Relaxed surfaces of Sc6SbSe4 (Cmcm)

Miller indices refer to the conventional cell with roughly a = 3.9 Å, b = 12.6 Å, c = 19.5 Å. A slab's termination, or an adsorbate's site, needn't be the most stable one. Unless it was free, the lattice is the bulk crystal's, which may come from another functional.

A (130) slab (6 Sb, 36 Sc and 24 Se atoms), relaxed in RPBE with the first 26 atoms held:
66
Lattice="8.6567 0 0 0 19.6402 0 0 0 23.502" pbc="T T F"
Sb 1.794 4.91 10.301
Sc 7.514 4.91 10.254
Sb 7.591 14.73 10.325
Sc 1.871 14.73 10.372
Sc 5.132 13.048 10.717
Sc 5.132 16.412 10.717
Se 2.531 12.249 10.978
Se 2.531 17.211 10.978
Sc 8.476 11.842 11.138
Sc 8.476 17.619 11.138
Se 6.026 10.579 11.539
Se 6.026 18.881 11.539
Sc 3.371 0 11.751
Sc 3.371 9.82 11.751
Se 0.716 0.759 11.963
Se 0.716 9.061 11.963
Sc 6.924 2.022 12.364
Sc 6.924 7.799 12.364
Se 4.212 2.429 12.524
Se 4.212 7.391 12.524
Sc 1.611 3.228 12.785
Sc 1.611 6.592 12.785
Sc 4.871 4.91 13.13
Sb 7.808 4.91 13.177
Sb 4.949 14.73 13.201
Sc 7.885 14.73 13.248
Sb 1.554 14.73 7.342
Se 5.132 12.186 7.845
Se 5.132 17.274 7.845
Sc 4.396 14.73 7.93
Sc 7.763 13.042 8.054
Sc 7.763 16.418 8.054
Se 8.629 10.533 8.434
Se 8.629 18.927 8.434
Sc 2.479 11.676 8.48
Sc 2.479 17.784 8.48
Se 3.359 0.851 8.919
Se 3.359 8.969 8.919
Sc 5.995 9.906 9.054
Sc 5.995 19.554 9.054
Se 6.847 2.506 9.392
Se 6.847 7.314 9.392
Sc 0.84 1.769 9.609
Sc 0.84 8.051 9.609
Sc 4.272 3.181 10.032
Sc 4.272 6.639 10.032
Sc 2.47 13.001 13.47
Sc 2.47 16.459 13.47
Sc 5.903 11.589 13.893
Sc 5.903 17.871 13.893
Se 8.553 12.326 14.11
Se 8.553 17.134 14.11
Sc 0.747 0.086 14.448
Sc 0.747 9.734 14.448
Se 3.384 10.671 14.583
Se 3.384 18.789 14.583
Sc 4.263 1.856 15.022
Sc 4.263 7.964 15.022
Se 6.771 0.713 15.068
Se 6.771 9.107 15.068
Sc 7.636 3.222 15.448
Sc 7.636 6.598 15.448
Sc 2.347 4.91 15.572
Se 1.611 2.366 15.657
Se 1.611 7.454 15.657
Sb 5.188 4.91 16.16

A (130) slab (6 Sb, 36 Sc and 24 Se atoms), relaxed in RPBE with the first 40 atoms held:
66
Lattice="8.6567 0 0 0 19.6402 0 0 0 23.502" pbc="T T F"
Sb 1.554 14.73 6.092
Se 5.132 12.186 6.595
Se 5.132 17.274 6.595
Sc 4.396 14.73 6.68
Sc 7.763 13.042 6.804
Sc 7.763 16.418 6.804
Se 8.629 10.533 7.184
Sc 2.479 11.676 7.23
Sc 2.479 17.784 7.23
Se 8.629 18.927 7.184
Se 3.359 0.851 7.669
Se 3.359 8.969 7.669
Sc 5.995 9.906 7.804
Sc 5.995 19.554 7.804
Se 6.847 2.506 8.142
Se 6.847 7.314 8.142
Sc 0.84 1.769 8.359
Sc 0.84 8.051 8.359
Sc 4.272 3.181 8.782
Sc 4.272 6.639 8.782
Sc 7.514 4.91 9.004
Sb 1.794 4.91 9.051
Sc 1.871 14.73 9.122
Sb 7.591 14.73 9.075
Sc 5.132 13.048 9.467
Sc 5.132 16.412 9.467
Se 2.531 12.249 9.728
Se 2.531 17.211 9.728
Sc 8.476 11.842 9.888
Sc 8.476 17.619 9.888
Se 6.026 10.579 10.289
Se 6.026 18.881 10.289
Sc 3.371 0 10.501
Sc 3.371 9.82 10.501
Se 0.716 0.759 10.713
Se 0.716 9.061 10.713
Sc 6.924 2.022 11.114
Sc 6.924 7.799 11.114
Se 4.212 2.429 11.274
Se 4.212 7.391 11.274
Sc 1.609 3.249 11.651
Sc 1.609 6.571 11.651
Sb 7.74 4.91 11.811
Sc 7.986 14.73 11.913
Sc 4.799 4.91 12.031
Sc 2.499 13.009 12.221
Sb 4.976 14.73 12.248
Sc 2.499 16.451 12.221
Sc 5.915 11.607 12.652
Sc 5.915 17.854 12.652
Se 8.576 12.317 12.841
Se 8.576 17.144 12.841
Sc 0.761 0.105 13.203
Sc 0.761 9.715 13.203
Se 3.392 10.659 13.326
Se 3.392 18.801 13.326
Se 6.777 0.717 13.813
Sc 4.262 1.848 13.777
Sc 4.262 7.972 13.777
Se 6.777 9.103 13.813
Sc 7.659 3.236 14.134
Sc 7.659 6.584 14.134
Sc 2.431 4.91 14.392
Se 1.616 2.372 14.465
Se 1.616 7.448 14.465
Sb 5.264 4.91 15.011

A (130) slab with H added as an adsorbate (1 H, 6 Sb, 36 Sc and 24 Se atoms), relaxed in RPBE with the first 40 atoms held:
67
Lattice="8.6567 0 0 0 19.6402 0 0 0 23.502" pbc="T T F"
Sb 1.554 14.73 6.092
Se 5.132 12.186 6.595
Se 5.132 17.274 6.595
Sc 4.396 14.73 6.68
Sc 7.763 13.042 6.804
Sc 7.763 16.418 6.804
Se 8.629 10.533 7.184
Sc 2.479 11.676 7.23
Sc 2.479 17.784 7.23
Se 8.629 18.927 7.184
Se 3.359 0.851 7.669
Se 3.359 8.969 7.669
Sc 5.995 9.906 7.804
Sc 5.995 19.554 7.804
Se 6.847 2.506 8.142
Se 6.847 7.314 8.142
Sc 0.84 1.769 8.359
Sc 0.84 8.051 8.359
Sc 4.272 3.181 8.782
Sc 4.272 6.639 8.782
Sc 7.514 4.91 9.004
Sb 1.794 4.91 9.051
Sc 1.871 14.73 9.122
Sb 7.591 14.73 9.075
Sc 5.132 13.048 9.467
Sc 5.132 16.412 9.467
Se 2.531 12.249 9.728
Se 2.531 17.211 9.728
Sc 8.476 11.842 9.888
Sc 8.476 17.619 9.888
Se 6.026 10.579 10.289
Se 6.026 18.881 10.289
Sc 3.371 0 10.501
Sc 3.371 9.82 10.501
Se 0.716 0.759 10.713
Se 0.716 9.061 10.713
Sc 6.924 2.022 11.114
Sc 6.924 7.799 11.114
Se 4.212 2.429 11.274
Se 4.212 7.391 11.274
Sc 1.603 3.246 11.639
Sc 1.603 6.574 11.639
Sb 7.737 4.91 11.804
Sc 7.977 14.73 11.913
Sc 4.779 4.91 11.987
Sc 2.503 13.005 12.223
Sb 4.973 14.73 12.246
Sc 2.503 16.456 12.223
Sc 5.917 11.571 12.663
Sc 5.917 17.889 12.663
Se 8.572 12.326 12.84
Se 8.572 17.135 12.84
Sc 0.749 0.078 13.188
Sc 0.749 9.742 13.188
Se 3.395 10.65 13.322
Se 3.395 18.81 13.322
Se 6.79 0.745 13.824
Sc 4.314 1.915 13.792
Sc 4.314 7.905 13.792
Se 6.79 9.075 13.824
Sc 7.717 3.3 14.167
Sc 7.717 6.52 14.167
Se 1.649 2.315 14.434
Sc 2.264 4.91 14.402
Se 1.649 7.505 14.434
Sb 5.16 4.91 14.948
H 0.086 4.91 14.999

A (130) slab with H added as an adsorbate (1 H, 6 Sb, 36 Sc and 24 Se atoms), relaxed in RPBE with the first 40 atoms held:
67
Lattice="8.6567 0 0 0 19.6402 0 0 0 23.502" pbc="T T F"
Sb 1.554 14.73 6.092
Se 5.132 12.186 6.595
Se 5.132 17.274 6.595
Sc 4.396 14.73 6.68
Sc 7.763 13.042 6.804
Sc 7.763 16.418 6.804
Se 8.629 10.533 7.184
Sc 2.479 11.676 7.23
Sc 2.479 17.784 7.23
Se 8.629 18.927 7.184
Se 3.359 0.851 7.669
Se 3.359 8.969 7.669
Sc 5.995 9.906 7.804
Sc 5.995 19.554 7.804
Se 6.847 2.506 8.142
Se 6.847 7.314 8.142
Sc 0.84 1.769 8.359
Sc 0.84 8.051 8.359
Sc 4.272 3.181 8.782
Sc 4.272 6.639 8.782
Sc 7.514 4.91 9.004
Sb 1.794 4.91 9.051
Sc 1.871 14.73 9.122
Sb 7.591 14.73 9.075
Sc 5.132 13.048 9.467
Sc 5.132 16.412 9.467
Se 2.531 12.249 9.728
Se 2.531 17.211 9.728
Sc 8.476 11.842 9.888
Sc 8.476 17.619 9.888
Se 6.026 10.579 10.289
Se 6.026 18.881 10.289
Sc 3.371 0 10.501
Sc 3.371 9.82 10.501
Se 0.716 0.759 10.713
Se 0.716 9.061 10.713
Sc 6.924 2.022 11.114
Sc 6.924 7.799 11.114
Se 4.212 2.429 11.274
Se 4.212 7.391 11.274
Sc 1.612 3.251 11.666
Sc 1.613 6.569 11.661
Sb 7.732 4.911 11.811
Sc 8.105 14.731 11.928
Sc 4.786 4.909 12.042
Sc 2.453 13.032 12.227
Sb 4.987 14.732 12.203
Sc 2.45 16.429 12.226
Sc 5.863 11.618 12.642
Sc 5.865 17.849 12.644
H 1.502 14.73 12.729
Se 8.519 12.254 12.83
Se 8.517 17.208 12.833
Sc 0.746 0.139 13.206
Sc 0.757 9.688 13.203
Se 3.373 10.663 13.335
Se 3.365 18.797 13.334
Se 6.752 0.733 13.811
Sc 4.231 1.847 13.774
Sc 4.26 7.942 13.787
Se 6.762 9.092 13.804
Sc 7.645 3.241 14.139
Sc 7.653 6.586 14.137
Sc 2.44 4.911 14.399
Se 1.599 2.385 14.492
Se 1.611 7.439 14.483
Sb 5.267 4.944 15.021

A (130) slab with OH added as an adsorbate (1 H, 1 O, 6 Sb, 36 Sc and 24 Se atoms), relaxed in RPBE with the first 40 atoms held:
68
Lattice="8.6567 0 0 0 19.6402 0 0 0 23.502" pbc="T T F"
Sb 1.554 14.73 6.092
Se 5.132 12.186 6.595
Se 5.132 17.274 6.595
Sc 4.396 14.73 6.68
Sc 7.763 13.042 6.804
Sc 7.763 16.418 6.804
Se 8.629 10.533 7.184
Sc 2.479 11.676 7.23
Sc 2.479 17.784 7.23
Se 8.629 18.927 7.184
Se 3.359 0.851 7.669
Se 3.359 8.969 7.669
Sc 5.995 9.906 7.804
Sc 5.995 19.554 7.804
Se 6.847 2.506 8.142
Se 6.847 7.314 8.142
Sc 0.84 1.769 8.359
Sc 0.84 8.051 8.359
Sc 4.272 3.181 8.782
Sc 4.272 6.639 8.782
Sc 7.514 4.91 9.004
Sb 1.794 4.91 9.051
Sc 1.871 14.73 9.122
Sb 7.591 14.73 9.075
Sc 5.132 13.048 9.467
Sc 5.132 16.412 9.467
Se 2.531 12.249 9.728
Se 2.531 17.211 9.728
Sc 8.476 11.842 9.888
Sc 8.476 17.619 9.888
Se 6.026 10.579 10.289
Se 6.026 18.881 10.289
Sc 3.371 0 10.501
Sc 3.371 9.82 10.501
Se 0.716 0.759 10.713
Se 0.716 9.061 10.713
Sc 6.924 2.022 11.114
Sc 6.924 7.799 11.114
Se 4.212 2.429 11.274
Se 4.212 7.391 11.274
Sc 1.6 3.25 11.653
Sc 1.6 6.571 11.653
Sb 7.734 4.91 11.814
Sc 7.983 14.73 11.908
Sc 4.787 4.91 11.998
Sc 2.515 13.014 12.218
Sb 4.986 14.73 12.248
Sc 2.515 16.446 12.218
Sc 5.928 11.595 12.654
Sc 5.928 17.864 12.654
Se 8.583 12.338 12.843
Se 8.583 17.122 12.843
Sc 0.77 0.048 13.175
Sc 0.77 9.772 13.175
Se 3.414 10.665 13.316
Se 3.414 18.795 13.316
Se 6.813 0.734 13.83
Sc 4.332 1.89 13.781
Sc 4.331 7.93 13.78
Se 6.813 9.086 13.83
Sc 7.706 3.296 14.171
Sc 7.706 6.525 14.17
Se 1.68 2.277 14.41
Sc 2.247 4.91 14.435
Se 1.68 7.543 14.41
Sb 5.129 4.91 14.962
O 0.079 4.91 15.336
H 8.572 4.916 16.293

A (130) slab with OH added as an adsorbate (1 H, 1 O, 6 Sb, 36 Sc and 24 Se atoms), relaxed in RPBE with the first 40 atoms held:
68
Lattice="8.6567 0 0 0 19.6402 0 0 0 23.502" pbc="T T F"
Sb 1.554 14.73 6.092
Se 5.132 12.186 6.595
Se 5.132 17.274 6.595
Sc 4.396 14.73 6.68
Sc 7.763 13.042 6.804
Sc 7.763 16.418 6.804
Se 8.629 10.533 7.184
Sc 2.479 11.676 7.23
Sc 2.479 17.784 7.23
Se 8.629 18.927 7.184
Se 3.359 0.851 7.669
Se 3.359 8.969 7.669
Sc 5.995 9.906 7.804
Sc 5.995 19.554 7.804
Se 6.847 2.506 8.142
Se 6.847 7.314 8.142
Sc 0.84 1.769 8.359
Sc 0.84 8.051 8.359
Sc 4.272 3.181 8.782
Sc 4.272 6.639 8.782
Sc 7.514 4.91 9.004
Sb 1.794 4.91 9.051
Sc 1.871 14.73 9.122
Sb 7.591 14.73 9.075
Sc 5.132 13.048 9.467
Sc 5.132 16.412 9.467
Se 2.531 12.249 9.728
Se 2.531 17.211 9.728
Sc 8.476 11.842 9.888
Sc 8.476 17.619 9.888
Se 6.026 10.579 10.289
Se 6.026 18.881 10.289
Sc 3.371 0 10.501
Sc 3.371 9.82 10.501
Se 0.716 0.759 10.713
Se 0.716 9.061 10.713
Sc 6.924 2.022 11.114
Sc 6.924 7.799 11.114
Se 4.212 2.429 11.274
Se 4.212 7.391 11.274
Sc 1.614 3.25 11.674
Sc 1.614 6.572 11.676
Sb 7.728 4.91 11.811
Sc 8.146 14.73 11.958
Sc 4.776 4.911 12.05
Sc 2.447 13.052 12.245
Sb 5.038 14.73 12.168
Sc 2.447 16.409 12.246
Sc 5.83 11.597 12.641
Sc 5.83 17.862 12.641
Se 8.472 12.194 12.799
Se 8.473 17.266 12.798
Sc 0.739 0.165 13.208
Sc 0.735 9.653 13.209
Se 3.34 10.667 13.337
O 1.557 14.73 13.277
Se 3.342 18.794 13.337
Se 6.74 0.745 13.814
Sc 4.24 1.89 13.789
Sc 4.23 7.942 13.783
Se 6.736 9.075 13.816
Sc 7.651 3.245 14.144
Sc 7.65 6.575 14.143
H 1.408 14.731 14.238
Sc 2.442 4.911 14.408
Se 1.602 2.39 14.506
Se 1.598 7.43 14.51
Sb 5.268 4.901 15.029

A (130) slab (8 Sb, 48 Sc and 32 Se atoms, net moment 10.4 μB), relaxed in r2SCAN with the first 32 atoms held:
88
Lattice="8.5559 0 0 0 19.372 0 0 0 26.2256" pbc="T T F"
Sc 8.386 11.666 11.09
Sc 8.386 17.392 11.09
Se 5.958 10.436 11.48
Se 5.958 18.622 11.48
Sc 3.337 0 11.692
Sc 3.337 9.686 11.692
Se 0.715 0.75 11.903
Se 0.715 8.936 11.903
Sc 6.844 1.98 12.294
Sc 6.844 7.706 12.294
Se 4.165 2.396 12.453
Se 4.165 7.29 12.453
Sc 1.597 3.193 12.713
Sc 1.597 6.493 12.713
Sc 4.819 4.843 13.054
Sb 7.714 4.843 13.092
Sb 4.906 14.529 13.133
Sc 7.8 14.529 13.172
Sc 2.467 12.879 13.512
Sc 2.467 16.179 13.512
Se 8.455 12.082 13.773
Se 8.455 16.976 13.773
Sc 5.776 11.666 13.932
Sc 5.776 17.392 13.932
Se 3.349 10.436 14.322
Se 3.349 18.622 14.322
Sc 0.727 0 14.534
Sc 0.727 9.686 14.534
Se 6.661 0.75 14.745
Se 6.661 8.936 14.745
Sc 4.234 1.98 15.135
Sc 4.234 7.706 15.135
Sb 1.525 14.529 7.302
Se 5.063 12.017 7.839
Se 5.063 17.041 7.839
Sc 4.311 14.529 7.885
Sc 7.648 12.917 8.071
Sc 7.648 16.141 8.071
Se 8.537 10.404 8.446
Se 8.537 18.654 8.446
Sc 2.418 11.623 8.477
Sc 2.418 17.435 8.477
Se 3.317 0.813 8.944
Se 3.317 8.873 8.944
Sc 5.93 9.782 9.014
Sc 5.93 19.276 9.014
Se 6.754 2.447 9.392
Se 6.754 7.239 9.392
Sc 0.832 1.795 9.559
Sc 0.832 7.891 9.559
Sc 4.202 3.2 9.973
Sb 1.723 4.843 9.976
Sc 4.202 6.486 9.973
Sc 7.32 4.843 10.307
Sc 1.959 14.529 10.251
Sb 7.571 14.529 10.403
Sc 5.07 12.884 10.606
Sc 5.07 16.174 10.606
Se 2.504 12.084 11.013
Se 2.504 16.974 11.013
Se 1.56 2.398 15.213
Se 1.56 7.288 15.213
Sc 7.55 3.198 15.619
Sc 7.55 6.488 15.619
Sb 5.048 4.843 15.823
Sc 5.3 14.529 15.919
Sc 2.105 4.843 15.975
Sb 2.341 14.529 16.25
Sc 8.417 12.886 16.253
Sc 8.417 16.172 16.253
Sc 3.232 11.481 16.667
Sc 3.232 17.577 16.667
Se 5.866 12.133 16.834
Se 5.866 16.925 16.834
Sc 6.69 0.096 17.212
Sc 6.69 9.59 17.212
Se 0.746 10.499 17.281
Se 0.746 18.559 17.281
Sc 1.646 1.937 17.749
Sc 1.646 7.749 17.749
Se 4.083 0.718 17.78
Se 4.083 8.968 17.78
Sc 4.972 3.231 18.154
Sc 4.972 6.455 18.154
Sc 8.309 4.843 18.341
Se 7.557 2.331 18.387
Se 7.557 7.355 18.387
Sb 2.539 4.843 18.924

A (001) slab (4 Sb, 24 Sc and 16 Se atoms, net moment 2 μB), relaxed in r2SCAN:
44
Lattice="6.5904 0 0 -2.2586 7.3783 0 0 0 34.272" pbc="T T F"
Sc 3.671 7.205 7.891
Se 3.937 1.274 8.236
Se 2.919 4.855 8.209
Sc 2.17 2.744 9.676
Se -0.24 3.959 9.666
Sc 1.098 6.324 9.668
Se 0.978 0.294 9.779
Sc 5.336 1.611 10.597
Sc 4.199 5.335 10.597
Sc 0.664 4.208 12.207
Sc 1.838 0.59 12.254
Sb 3.399 3.068 12.363
Sb 2.216 6.718 12.385
Sc 5.456 1.65 13.96
Sc 4.316 5.374 13.967
Se 1.071 0.325 14.734
Se -0.071 4.015 14.717
Sc 2.241 2.707 15.224
Sc 1.12 6.393 15.225
Se 4.312 1.325 16.381
Se 3.186 5.006 16.387
Sc 6.58 0 17.135
Sc -1.119 3.689 17.137
Se 1.149 2.364 17.891
Se 0.016 6.062 17.885
Sc 3.22 0.982 19.048
Sc 2.083 4.674 19.047
Se 4.39 3.364 19.538
Se 3.273 7.052 19.555
Sc 0.005 2.039 20.312
Sc -1.114 5.693 20.305
Sb 2.062 0.621 21.909
Sb 0.986 4.35 21.887
Sc 3.623 3.099 22.018
Sc 2.539 6.859 22.064
Sc 0.126 2.078 23.675
Sc -0.997 5.732 23.675
Se 4.483 3.396 24.493
Sc 3.291 0.945 24.596
Sc 2.104 4.743 24.604
Se 3.442 7.108 24.606
Se 1.524 2.415 26.036
Se 0.284 6.213 26.063
Sc -0.469 3.862 26.381

A (012) slab (6 Sb, 36 Sc and 24 Se atoms, net moment 6.3 μB), relaxed in r2SCAN with the first 26 atoms held:
66
Lattice="3.8581 0 0 0 31.7911 0 0 0 28.3635" pbc="T T F"
Se 0 0.055 12.026
Sc 1.929 22.401 12.01
Se 1.929 3.131 12.497
Sc 0 12.576 12.514
Sb 1.929 10.349 12.883
Se 1.929 14.422 12.927
Se 0 6.443 12.967
Sc 1.929 26.338 12.955
Sc 0 29.408 13.234
Sc 0 16.155 13.733
Se 1.929 18.112 13.687
Sc 1.929 0.514 13.929
Sc 0 4.091 14.182
Sc 0 19.987 14.182
Sc 1.929 7.668 14.434
Sc 0 23.819 14.63
Se 1.929 21.862 14.676
Sc 0 10.565 15.13
Se 0 1.739 15.396
Sc 1.929 13.635 15.408
Se 1.929 25.552 15.437
Sb 1.929 29.624 15.48
Sc 0 27.398 15.85
Se 1.929 5.052 15.866
Se 0 8.128 16.337
Sc 1.929 17.573 16.354
Sc 0 0.677 7.728
Sc 1.929 3.676 7.941
Se 0 29.922 8.569
Se 0 9.601 8.79
Sc 1.929 7.763 8.873
Sb 0 5.519 9.061
Se 1.929 1.429 9.285
Se 0 13.122 9.766
Sc 1.929 11.131 10.02
Sc 0 27.649 10.077
Sc 1.929 30.771 10.321
Sc 1.929 14.899 10.437
Sc 0 2.859 10.535
Se 0 16.865 10.478
Sc 1.929 18.667 11.223
Sc 1.929 5.567 11.278
Se 0 20.576 11.323
Sc 0 8.66 11.432
Se 1.929 28.514 11.6
Sb 0 24.605 11.677
Sb 0 15.368 16.687
Se 1.929 11.46 16.764
Sc 0 31.313 16.931
Se 0 19.398 17.041
Sc 1.929 2.615 17.085
Sc 1.929 21.307 17.141
Sc 0 5.323 17.828
Se 0 23.109 17.886
Sc 1.929 25.074 17.926
Sc 1.929 9.203 18.042
Sc 0 12.324 18.286
Sc 1.929 28.843 18.344
Se 0 26.852 18.597
Se 1.929 6.753 19.079
Sb 0 2.664 19.303
Sc 1.929 0.42 19.49
Se 0 30.373 19.574
Se 0 10.052 19.795
Sc 1.929 4.507 20.423
Sc 0 7.506 20.636

A (134) slab (10 Sb, 60 Sc and 40 Se atoms, net moment 4.1 μB), relaxed in r2SCAN:
110
Lattice="8.5559 0 0 1.8825 22.4605 0 0 0 28.4811" pbc="T T F"
Se 4.947 21.688 7.506
Sb 4.535 3.718 8.069
Sc 1.725 3.477 8.389
Se 0.805 5.944 8.441
Se 6.789 0.206 8.627
Sc 0.873 0.066 8.731
Sc 6.857 5.127 8.838
Se 5.9 7.576 8.906
Sc 3.418 6.389 9.08
Sc 4.272 0.858 9.256
Se 2.529 9.041 9.275
Sc 4.972 19.918 9.396
Sc 8.477 8.316 9.513
Se 7.604 10.871 9.542
Sb 4.028 12.772 9.74
Sc 5.028 10.028 9.813
Se 1.793 16.401 9.773
Sc 4.354 15.558 9.864
Se 2.485 20.155 9.979
Sc 1.59 11.351 10.18
Sc 7.431 2.033 10.482
Sc 6.792 13.173 10.718
Sc 7.833 16.845 10.654
Sb 1.874 1.987 10.752
Sc 8.798 21.244 10.944
Sc 4.226 3.708 11.039
Se 5.289 17.734 11.05
Sc 0.924 4.919 11.165
Se 6.081 21.335 11.199
Se 6.796 4.483 11.346
Sc 1.956 14.405 11.629
Se 3.301 6.18 11.67
Sc 5.899 7.005 11.664
Sc 2.684 18.099 11.775
Sc 3.451 21.804 11.935
Se 8.521 7.654 12.011
Sc 2.394 8.892 12.12
Se 5.054 9.444 12.338
Sc 7.65 10.264 12.319
Se 8.595 18.768 12.35
Se 7.858 14.933 12.366
Sc 4.517 12.029 12.663
Sc 4.864 0.671 12.915
Sc 5.204 15.628 12.899
Sb 7.737 0.681 13.109
Sb 1.637 11.778 13.07
Sc 6.048 19.477 13.171
Sc 1.624 2.241 13.625
Se 2.582 16.096 13.64
Se 4.191 3.022 13.732
Se 3.451 19.825 13.737
Sc 6.848 3.529 13.823
Se 0.731 4.71 14.041
Sc 3.337 5.478 14.241
Sc 7.661 12.994 14.167
Sc 8.556 16.708 14.241
Sc 9.451 20.423 14.314
Se 5.942 6.246 14.441
Sc 8.381 7.426 14.658
Se 2.483 7.934 14.749
Se 5.105 13.591 14.744
Se 5.974 17.32 14.841
Sc 5.049 8.714 14.856
Sc 2.508 13.939 15.31
Sb 7.492 10.275 15.372
Sb 6.919 21.638 15.411
Sc 1.81 10.285 15.566
Sc 3.352 17.789 15.582
Sc 4.039 21.387 15.818
Se 1.619 1.512 16.143
Se 8.517 14.648 16.131
Se 9.253 18.483 16.115
Sc 7.579 0.692 16.162
Sc 4.279 2.064 16.361
Se 6.709 3.302 16.471
Sc 5.105 11.612 16.546
Sc 5.872 15.317 16.706
Sc 0.775 3.95 16.817
Se 3.372 4.776 16.811
Sc 6.6 19.011 16.852
Se 8.433 6.473 17.135
Sc 5.75 6.037 17.316
Se 2.475 12.081 17.282
Sc 2.447 7.248 17.442
Se 3.267 15.683 17.431
Sc 8.314 12.173 17.537
Sb 4.8 8.969 17.729
Sc 9.279 16.572 17.828
Sc 1.763 20.244 17.764
Sc 7.799 8.922 17.999
Sc 6.966 22.066 18.301
Se 6.071 13.261 18.502
Sc 4.202 17.858 18.617
Sc 1.645 0.927 18.668
Se 6.763 17.016 18.708
Sb 4.528 20.644 18.741
Se 7.626 0.084 18.94
Sc 6.752 2.64 18.968
Sc 3.584 13.498 19.085
Se 4.144 1.914 19.206
Sc 2.402 10.098 19.226
Sc 3.256 4.567 19.401
Se 0.773 3.38 19.575
Sc 8.373 5.829 19.643
Sc 5.801 10.89 19.75
Se 8.441 10.75 19.854
Se 5.869 5.012 20.041
Sc 4.948 7.479 20.092
Sb 2.138 7.238 20.412
Se 3.609 11.728 20.976

A (133) slab (8 Sb, 48 Sc and 32 Se atoms, net moment 13 μB), relaxed in r2SCAN with the first 46 atoms held:
88
Lattice="8.5559 0 0 -0.7271 21.1648 0 0 0 28.6619" pbc="T T F"
Se 2.622 17.129 11.66
Sc 1.597 0.222 11.776
Sc 0 17.731 12.156
Sc 7.686 14.075 12.536
Se 5.934 18.333 12.652
Sc 4.819 1.595 12.752
Sb 7.714 1.58 12.788
Sc 1.597 3.242 13.105
Se 5.118 14.7 13.096
Se 4.165 4.077 13.188
Sc 6.844 4.522 13.21
Se 0.715 5.804 13.348
Sc 2.439 15.017 13.409
Sc 3.337 6.576 13.457
Sc 3.507 19.301 13.504
Se 5.958 7.348 13.565
Sc -0.17 8.63 13.703
Se 2.508 9.076 13.725
Sc 5.076 9.91 13.808
Se 0.829 19.617 13.818
Sb 7.516 11.573 14.126
Sc 1.854 11.558 14.161
Se 0.012 15.985 14.261
Sc 6.816 20.242 14.377
Sc 5.946 16.586 14.757
Sc 5.076 12.93 15.137
Se 3.325 17.188 15.253
Sb 5.104 0.435 15.388
Sc 2.21 0.451 15.353
Sc 7.543 2.098 15.706
Se 2.508 13.555 15.697
Se 1.556 2.932 15.789
Sc 4.234 3.378 15.811
Se 6.661 4.66 15.949
Sc -0.17 13.872 16.01
Sc 0.727 5.432 16.057
Sc 0.897 18.156 16.105
Se 3.349 6.204 16.166
Sc 5.776 7.486 16.304
Se -0.101 7.931 16.326
Sc 2.467 8.766 16.409
Se 6.775 18.473 16.418
Sb 4.906 10.428 16.727
Sc 7.8 10.413 16.762
Se 5.958 14.84 16.862
Sc 4.207 19.098 16.978
Se 2.339 20.623 7.634
Se 6.764 0.756 8.518
Sc 0.857 0.401 8.717
Sc 4.229 1.23 9.274
Sc 2.278 19.042 9.768
Sb 1.777 2.908 9.996
Se -0.244 19.338 10.073
Sc 7.316 2.682 10.241
Se 6.777 5.253 10.35
Sc 4.247 4.374 10.609
Se 3.33 6.935 10.607
Sc 0.842 5.786 10.779
Se -0.009 8.519 10.759
Se 5.085 10.228 10.874
Sc 5.945 7.715 11.037
Sc 6.156 20.592 11.01
Sc 2.424 9.656 11.228
Se 3.464 20.727 11.271
Sc 7.683 10.973 11.366
Sb 1.584 12.69 11.382
Sc 4.381 12.503 11.926
Sc 3.421 15.393 17.299
Sc 7.512 20.668 17.595
Sc 2.451 11.74 17.79
Sb 1.746 20.462 18.124
Sc 4.937 1.015 18.151
Sc 1.636 2.356 18.285
Se -0.1 12.593 18.353
Sc 6.684 4.266 18.473
Sc 5.739 12.599 18.543
Se 7.534 1.763 18.648
Sc 3.246 6.171 18.734
Se 4.083 3.465 18.764
Se 0.748 5.035 18.902
Sc -0.134 7.606 18.895
Se 5.874 6.731 19.146
Sc 5.36 9.302 19.259
Se 3.409 13.791 19.421
Sb 2.366 9.004 19.542
Sc -0.127 10.606 20.036
Sc 3.345 11.541 20.707
Se 5.972 11.224 20.992
